Relaxed structures: P-4m2 AlInP2(112) [zincblende (110)] on Fm-3m LiF(100)

1 cell of AlInP2(112) on 6 of LiF(100), with [1-10] along [011]; the film is strained by +4.9% and −0.8% in the plane and −0.7% along its normal. The learned potential PET-MAD placed the film on the substrate, for up to three pairs of terminations. DFT then relaxed up to 6 Å on each side of the interface, with the rest of the substrate held and the rest of the film rigid, and the same atoms of each slab alone.

The interface (9 Al, 54 F, 9 In, 54 Li and 18 P atoms), relaxed in r2SCAN+rVV10:
144
Lattice="5.6093 0 0 0 8.4139 0 0 0 48" pbc="T T F"
F 1.407 1.402 6.561
F 4.212 1.402 6.561
Li 0.002 2.803 6.644
Li 2.806 2.803 6.644
F 1.407 4.207 6.561
F 4.212 4.207 6.561
Li 0.002 5.607 6.644
Li 2.806 5.607 6.644
F 1.407 7.011 6.561
F 4.212 7.011 6.561
Li 0.002 8.412 6.644
Li 2.806 8.412 6.644
F 0.003 -0.001 8.588
F 2.807 -0.001 8.588
Li 1.407 1.404 8.577
Li 4.211 1.404 8.577
F 0.003 2.804 8.588
F 2.807 2.804 8.588
Li 1.407 4.209 8.577
Li 4.211 4.209 8.577
F 0.003 5.609 8.588
F 2.807 5.609 8.588
Li 1.407 7.013 8.577
Li 4.211 7.013 8.577
Li 0 0 10.577
Li 2.805 0 10.577
F 1.402 1.402 10.577
F 4.207 1.402 10.577
Li 0 2.805 10.577
Li 2.805 2.805 10.577
F 1.402 4.207 10.577
F 4.207 4.207 10.577
Li 0 5.609 10.577
Li 2.805 5.609 10.577
F 1.402 7.012 10.577
F 4.207 7.012 10.577
F 0 0 12.56
F 2.805 0 12.56
Li 1.402 1.402 12.56
Li 4.207 1.402 12.56
F 0 2.805 12.56
F 2.805 2.805 12.56
Li 1.402 4.207 12.56
Li 4.207 4.207 12.56
F 0 5.609 12.56
F 2.805 5.609 12.56
Li 1.402 7.012 12.56
Li 4.207 7.012 12.56
Li 0 0 14.543
Li 2.805 0 14.543
F 1.402 1.402 14.543
F 4.207 1.402 14.543
Li 0 2.805 14.543
Li 2.805 2.805 14.543
F 1.402 4.207 14.543
F 4.207 4.207 14.543
Li 0 5.609 14.543
Li 2.805 5.609 14.543
F 1.402 7.012 14.543
F 4.207 7.012 14.543
F 0 0 16.526
F 2.805 0 16.526
Li 1.402 1.402 16.526
Li 4.207 1.402 16.526
F 0 2.805 16.526
F 2.805 2.805 16.526
Li 1.402 4.207 16.526
Li 4.207 4.207 16.526
F 0 5.609 16.526
F 2.805 5.609 16.526
Li 1.402 7.012 16.526
Li 4.207 7.012 16.526
Li 2.812 0.005 18.527
Li 5.595 0.007 18.517
F 1.401 1.416 18.523
F 4.206 1.421 18.514
Li 0.008 2.803 18.514
Li 2.795 2.799 18.513
F 1.403 4.204 18.525
F 4.208 4.204 18.488
Li 0.008 5.608 18.512
Li 2.795 5.612 18.512
F 1.4 7.004 18.519
F 4.206 7 18.511
Li 4.204 4.205 20.358
F 2.811 0.01 20.486
F 5.585 0.014 20.456
Li 1.394 1.415 20.51
Li 4.205 1.431 20.549
F 2.833 5.584 20.524
F 5.582 5.561 20.542
Li 1.391 7.006 20.482
Li 4.202 6.992 20.518
F 2.838 2.828 20.551
F 5.582 2.849 20.572
Li 1.419 4.206 20.589
F 1.365 1.343 22.428
F 4.22 6.992 22.448
F 1.347 7.063 22.373
Li 5.591 8.408 22.386
F 4.219 1.421 22.55
F 1.507 4.223 22.511
Li 2.77 8.39 22.47
Li 0.089 5.688 22.644
Li 2.677 5.792 22.644
Li 2.679 2.638 22.687
Li 0.123 2.745 22.733
F 4.666 4.281 23.744
P 2.753 6.437 25.206
P 2.534 2.459 25.308
Al 3.967 4.38 25.413
In 3.741 0.287 25.748
P 5.546 4.337 27.201
Al 1.319 2.37 27.317
In 1.296 6.511 27.272
P 5.596 0.335 27.432
P 2.756 2.255 29.236
Al 4.123 0.242 29.337
In 4.091 4.469 29.301
P 2.733 6.66 29.386
P 5.558 0.152 31.229
In 1.285 2.36 31.307
Al 1.325 6.567 31.308
P 5.556 4.567 31.386
P 2.753 6.475 33.22
In 4.09 0.268 33.298
Al 4.129 4.475 33.299
P 2.751 2.475 33.377
P 5.558 4.383 35.211
Al 1.325 2.383 35.291
In 1.285 6.591 35.289
P 5.556 0.384 35.368
P 2.717 2.287 37.221
In 4.063 4.489 37.248
Al 4.119 0.294 37.26
P 2.731 6.703 37.378
P 5.563 0.201 39.186
P 5.543 4.604 39.342
Al 1.305 6.601 39.325
In 1.282 2.413 39.354
Al 3.715 4.543 40.812
In 3.701 0.275 40.879
P 2.507 6.492 41.363
P 2.683 2.527 41.496

The strained slab of P-4m2 AlInP2(112) [zincblende (110)] alone (9 Al, 9 In and 18 P atoms), relaxed in r2SCAN+rVV10:
36
Lattice="5.6093 0 0 0 8.4139 0 0 0 30.24" pbc="T T F"
P 2.692 6.439 6.912
P 2.499 2.486 7.045
In 3.695 0.288 7.522
Al 3.711 4.431 7.622
In 1.284 6.569 9.044
Al 1.31 2.362 9.092
P 5.551 4.365 9.074
P 5.554 0.359 9.23
P 2.73 2.269 11.045
Al 4.112 0.26 11.154
In 4.06 4.485 11.161
P 2.708 6.682 11.191
P 5.55 0.169 13.05
In 1.278 2.377 13.128
Al 1.317 6.584 13.129
P 5.548 4.584 13.207
P 2.746 6.491 15.041
In 4.082 0.285 15.119
Al 4.122 4.492 15.12
P 2.744 2.492 15.198
P 5.55 4.4 17.032
Al 1.317 2.4 17.111
In 1.278 6.607 17.11
P 5.548 0.4 17.189
P 2.71 2.304 19.042
Al 4.111 0.311 19.081
In 4.056 4.506 19.069
P 2.724 6.719 19.199
P 5.556 0.218 21.007
Al 1.297 6.617 21.145
In 1.274 2.429 21.175
P 5.535 4.621 21.163
Al 3.708 4.559 22.633
In 3.693 0.292 22.7
P 2.5 6.509 23.184
P 2.675 2.544 23.317
